Relaxed crystal structures

AgSnSe2 (R-3m), relaxed in PBE:
{"group": "R-3m", "cell": {"a": 4.068, "c": 19.743}, "sites": [["Ag", "3a", 0, 0, 0], ["Sn", "3b", 0, 0, 0.5], ["Se", "6c", 0, 0, 0.2528]]}

SnGeSe2 (Pmc21), relaxed in PBE:
{"group": "Pmc2_1", "cell": {"a": 4.025, "b": 4.597, "c": 11.394}, "sites": [["Sn", "2a", 0, 0.8669, 0.116], ["Ge", "2b", 0.5, 0.3787, 0.3756], ["Se", "2a", 0, 0.7449, 0.3604], ["Se", "2b", 0.5, 0.2771, 0.1546]]}

Sn2SeS (Pmc21), relaxed in PBE:
{"group": "Pmc2_1", "cell": {"a": 4.105, "b": 4.559, "c": 11.591}, "sites": [["Sn", "2a", 0, 0.8966, 0.122], ["Sn", "2b", 0.5, 0.3556, 0.3801], ["Se", "2a", 0, 0.7708, 0.3596], ["S", "2b", 0.5, 0.2702, 0.1549]]}

SnGeSe2 (R3m), relaxed in PBE:
{"group": "R3m", "cell": {"a": 4.12, "c": 21.175}, "sites": [["Ge", "3a", 0, 0, 0], ["Sn", "3a", 0, 0, 0.5], ["Se", "3a", 0, 0, 0.2416], ["Se", "3a", 0, 0, 0.7298]]}

Ag2Sn2Se3 (R-3m), relaxed in PBE:
{"group": "R-3m", "cell": {"a": 4.362, "c": 32.373}, "sites": [["Se", "3a", 0, 0, 0], ["Sn", "6c", 0, 0, 0.3864], ["Se", "6c", 0, 0, 0.2275], ["Ag", "6c", 0, 0, 0.1415]]}

Ag2Sn2Se3 (Cm), relaxed in PBE:
{"group": "Cm", "cell": {"a": 7.625, "b": 4.358, "c": 11.069, "beta": 103.27}, "sites": [["Se", "2a", 0, 0, 0], ["Sn", "2a", 0.4099, 0, 0.1596], ["Sn", "2a", 0.6376, 0, 0.8407], ["Se", "2a", 0.2267, 0, 0.682], ["Se", "2a", 0.7718, 0, 0.3179], ["Ag", "2a", 0.1532, 0, 0.4247], ["Ag", "2a", 0.8715, 0, 0.5752]]}

Ag4Sn3Se5 (R-3m), relaxed in PBE:
{"group": "R-3m", "cell": {"a": 4.375, "c": 54.218}, "sites": [["Se", "3a", 0, 0, 0], ["Sn", "3b", 0, 0, 0.5], ["Sn", "6c", 0, 0, 0.3649], ["Se", "6c", 0, 0, 0.7297], ["Se", "6c", 0, 0, 0.1354], ["Ag", "6c", 0, 0, 0.0841], ["Ag", "6c", 0, 0, 0.7809]]}

Ag4Sn3Se5 (C2), relaxed in PBE:
{"group": "C2", "cell": {"a": 7.57, "b": 4.41, "c": 18.224, "beta": 97.88}, "sites": [["Se", "2a", 0, 0, 0], ["Sn", "2b", 0, 0.532, 0.5], ["Sn", "4c", 0.3652, 0.0416, 0.095], ["Se", "4c", 0.7295, -0.0012, 0.1893], ["Se", "4c", 0.1354, -0.0019, 0.4061], ["Ag", "4c", 0.0844, 0.0201, 0.2527], ["Ag", "4c", 0.7804, 0.0177, 0.3428]]}

Ag4Sn3Se5 (R3m), relaxed in PBE:
{"group": "R3m", "cell": {"a": 4.343, "c": 55.763}, "sites": [["Se", "3a", 0, 0, 0], ["Sn", "3a", 0, 0, 0.3649], ["Se", "3a", 0, 0, 0.7284], ["Sn", "3a", 0, 0, 0.0942], ["Se", "3a", 0, 0, 0.4591], ["Ag", "3a", 0, 0, 0.1493], ["Ag", "3a", 0, 0, 0.5107], ["Se", "3a", 0, 0, 0.1977], ["Sn", "3a", 0, 0, 0.8963], ["Se", "3a", 0, 0, 0.5946], ["Ag", "3a", 0, 0, 0.9515], ["Ag", "3a", 0, 0, 0.6461]]}

Ag4Sn3Se5 (R-3m), relaxed in PBE:
{"group": "R-3m", "cell": {"a": 4.341, "c": 55.781}, "sites": [["Se", "3a", 0, 0, 0], ["Sn", "3b", 0, 0, 0.5], ["Sn", "6c", 0, 0, 0.6977], ["Se", "6c", 0, 0, 0.3951], ["Se", "6c", 0, 0, 0.1336], ["Ag", "6c", 0, 0, 0.0832], ["Ag", "6c", 0, 0, 0.4442]]}

SnGeSe2 (R-3m), relaxed in PBE:
{"group": "R-3m", "cell": {"a": 4.14, "c": 20.392}, "sites": [["Ge", "3a", 0, 0, 0], ["Sn", "3b", 0, 0, 0.5], ["Se", "6c", 0, 0, 0.256]]}

Ag6Sn5Se8 (P3m1), relaxed in PBE:
{"group": "P3m1", "cell": {"a": 4.351, "c": 29.371}, "sites": [["Se", "1a", 0, 0, 0], ["Sn", "1b", "1/3", "2/3", 0.0594], ["Se", "1c", "2/3", "1/3", 0.117], ["Sn", "1a", 0, 0, 0.1777], ["Se", "1b", "1/3", "2/3", 0.2384], ["Ag", "1a", 0, 0, 0.2823], ["Ag", "1b", "1/3", "2/3", 0.3351], ["Se", "1a", 0, 0, 0.3747], ["Sn", "1c", "2/3", "1/3", 0.4339], ["Se", "1b", "1/3", "2/3", 0.4916], ["Sn", "1a", 0, 0, 0.5523], ["Se", "1c", "2/3", "1/3", 0.6131], ["Ag", "1a", 0, 0, 0.6569], ["Ag", "1c", "2/3", "1/3", 0.7097], ["Se", "1a", 0, 0, 0.7494], ["Sn", "1b", "1/3", "2/3", 0.8081], ["Se", "1c", "2/3", "1/3", 0.8656], ["Ag", "1a", 0, 0, 0.906], ["Ag", "1c", "2/3", "1/3", 0.9615]]}

AgSn2Se3 (C2/m), relaxed in PBE:
{"group": "C2/m", "cell": {"a": 7.163, "b": 12.466, "c": 7.12, "beta": 109.44}, "sites": [["Sn", "2a", 0, 0, 0], ["Ag", "4g", 0, 0.3319, 0], ["Sn", "2d", 0, 0.5, 0.5], ["Sn", "4h", 0, 0.1651, 0.5], ["Se", "4i", 0.7417, 0, 0.2418], ["Se", "8j", 0.2509, 0.1679, 0.2404]]}
